Relaxed structures from a DFT study of SiH2 adsorbed on Ru/Si-terminated CsCl-type RuSi(110)

They can include metastable forms and reference structures, such as a clean host or a free molecule. Learned potentials proposed many of the starting structures, and made any amorphous part.

A slab (H2Ru32Si33), relaxed in rev-vdW-DF2 with the first 32 atoms held:
67
Lattice="10.1525 0 0 -3.3842 9.5719 0 0 0 22.5" pbc="T T F"
Ru 0.846 1.196 6
Si 3.384 1.196 6
Ru 5.922 1.196 6
Si 8.46 1.196 6
Si 0 3.59 6
Ru 2.538 3.59 6
Si 5.076 3.59 6
Ru 7.614 3.59 6
Ru -0.846 5.982 6
Si 1.692 5.982 6
Ru 4.23 5.982 6
Si 6.768 5.982 6
Si -1.692 8.375 6
Ru 0.846 8.375 6
Si 3.384 8.375 6
Ru 5.922 8.375 6
Si 0 0 8.072
Ru 2.538 0 8.072
Si 5.076 0 8.072
Ru 7.614 0 8.072
Ru -0.846 2.393 8.072
Si 1.692 2.393 8.072
Ru 4.23 2.393 8.072
Si 6.768 2.393 8.072
Si -1.692 4.786 8.072
Ru 0.846 4.786 8.072
Si 3.384 4.786 8.072
Ru 5.922 4.786 8.072
Ru -2.538 7.179 8.072
Si 0 7.179 8.072
Ru 2.538 7.179 8.072
Si 5.076 7.179 8.072
Ru 5.935 1.189 10.083
Ru 7.642 3.568 10.117
Ru -0.848 5.984 10.094
Si 1.708 6.021 10.139
Ru 4.233 5.976 10.08
Ru 0.856 8.372 10.078
Ru 5.93 8.38 10.083
Ru 0.802 1.241 10.17
Si 3.408 1.182 10.17
Si 8.438 1.175 10.171
Si -0.007 3.613 10.205
Ru 2.508 3.599 10.154
Si 5.084 3.59 10.178
Si 6.763 5.986 10.18
Si -1.689 8.368 10.176
Si 3.389 8.369 10.174
Ru 4.297 2.369 12.117
Ru 5.899 4.791 12.123
Ru 2.544 7.153 12.113
Ru 7.595 7.201 12.128
Ru -0.81 9.514 12.111
Ru 4.238 9.541 12.119
Si 0.002 0.004 12.23
Si 1.865 2.277 12.24
Ru 0.768 4.838 12.185
Si 8.394 4.855 12.221
Si 6.766 2.394 12.287
Ru 9.216 2.438 12.272
Si 3.367 4.762 12.265
Si -0.008 7.159 12.338
Si 5.075 7.162 12.27
Si 1.697 9.55 12.259
H 9.241 2.365 13.993
Si 0.554 3.353 13.952
H 0.849 3.08 15.392

A slab (H2Ru32Si33), relaxed in rev-vdW-DF2 with the first 32 atoms held:
67
Lattice="10.1525 0 0 -3.3842 9.5719 0 0 0 22.5" pbc="T T F"
Ru 0.846 1.196 6
Si 3.384 1.196 6
Ru 5.922 1.196 6
Si 8.46 1.196 6
Si 0 3.59 6
Ru 2.538 3.59 6
Si 5.076 3.59 6
Ru 7.614 3.59 6
Ru -0.846 5.982 6
Si 1.692 5.982 6
Ru 4.23 5.982 6
Si 6.768 5.982 6
Si -1.692 8.375 6
Ru 0.846 8.375 6
Si 3.384 8.375 6
Ru 5.922 8.375 6
Si 0 0 8.072
Ru 2.538 0 8.072
Si 5.076 0 8.072
Ru 7.614 0 8.072
Ru -0.846 2.393 8.072
Si 1.692 2.393 8.072
Ru 4.23 2.393 8.072
Si 6.768 2.393 8.072
Si -1.692 4.786 8.072
Ru 0.846 4.786 8.072
Si 3.384 4.786 8.072
Ru 5.922 4.786 8.072
Ru -2.538 7.179 8.072
Si 0 7.179 8.072
Ru 2.538 7.179 8.072
Si 5.076 7.179 8.072
Ru 0.85 1.195 10.089
Ru 5.919 1.198 10.089
Ru 2.541 3.587 10.089
Ru 7.602 3.594 10.107
Ru -0.855 5.993 10.107
Ru 4.239 5.972 10.107
Ru 0.844 8.378 10.089
Ru 5.935 8.371 10.107
Si 3.384 1.196 10.191
Si 8.46 1.196 10.187
Si 0.009 3.583 10.178
Si 5.056 3.561 10.151
Si 1.692 5.982 10.187
Si 6.768 5.982 10.219
Si -1.672 8.404 10.151
Si 3.375 8.382 10.178
Ru 7.597 0.016 12.127
Ru -0.828 2.377 12.127
Ru 4.24 2.408 12.125
Ru 0.867 4.774 12.127
Ru 2.517 7.19 12.127
Ru -0.857 9.557 12.125
Si -1.644 4.752 12.21
Ru 5.935 4.804 12.194
Si 5.028 7.213 12.209
Ru 7.601 7.161 12.194
Si 5.067 0.006 12.27
Si 1.701 2.386 12.27
Si 6.788 2.427 12.31
Si 3.41 4.816 12.31
Si -0.026 7.149 12.31
Si 6.748 9.538 12.31
Si 6.766 5.984 14.188
H 7.737 5.297 15.106
H 5.791 6.673 15.101

A slab (H2Ru32Si33), relaxed in rev-vdW-DF2 with the first 32 atoms held:
67
Lattice="10.1525 0 0 -3.3842 9.5719 0 0 0 22.5" pbc="T T F"
Ru 0.846 1.196 6
Si 3.384 1.196 6
Ru 5.922 1.196 6
Si 8.46 1.196 6
Si 0 3.59 6
Ru 2.538 3.59 6
Si 5.076 3.59 6
Ru 7.614 3.59 6
Ru -0.846 5.982 6
Si 1.692 5.982 6
Ru 4.23 5.982 6
Si 6.768 5.982 6
Si -1.692 8.375 6
Ru 0.846 8.375 6
Si 3.384 8.375 6
Ru 5.922 8.375 6
Si 0 0 8.072
Ru 2.538 0 8.072
Si 5.076 0 8.072
Ru 7.614 0 8.072
Ru -0.846 2.393 8.072
Si 1.692 2.393 8.072
Ru 4.23 2.393 8.072
Si 6.768 2.393 8.072
Si -1.692 4.786 8.072
Ru 0.846 4.786 8.072
Si 3.384 4.786 8.072
Ru 5.922 4.786 8.072
Ru -2.538 7.179 8.072
Si 0 7.179 8.072
Ru 2.538 7.179 8.072
Si 5.076 7.179 8.072
Ru 0.852 1.192 10.083
Ru 5.891 1.226 10.146
Ru 2.554 3.576 10.108
Ru 7.576 3.609 10.146
Ru -0.846 5.975 10.082
Ru 4.248 5.972 10.108
Ru 0.853 8.377 10.082
Ru 5.928 8.371 10.083
Si 3.364 1.182 10.172
Si 8.478 1.184 10.173
Si 0.005 3.591 10.179
Si 5.062 3.599 10.212
Si 1.689 5.985 10.182
Si 6.775 6.006 10.172
Si -1.687 8.372 10.171
Si 3.385 8.37 10.179
Ru -0.796 2.38 12.117
Ru 0.826 4.795 12.127
Ru -2.521 7.178 12.116
Ru 2.523 7.195 12.127
Ru 4.259 9.529 12.117
Ru -0.839 9.556 12.116
Si 5.081 0.014 12.239
Si 6.883 2.312 12.229
Ru 4.18 2.434 12.229
Si 3.326 4.827 12.244
Ru 5.868 4.819 12.23
Si 8.449 4.777 12.24
Si 1.704 2.398 12.277
Si 0.009 7.173 12.272
Si 5.075 7.166 12.277
Si -3.376 9.567 12.259
H 4.221 2.499 13.966
H 5.819 4.759 13.966
Si 5.835 3.052 14.258
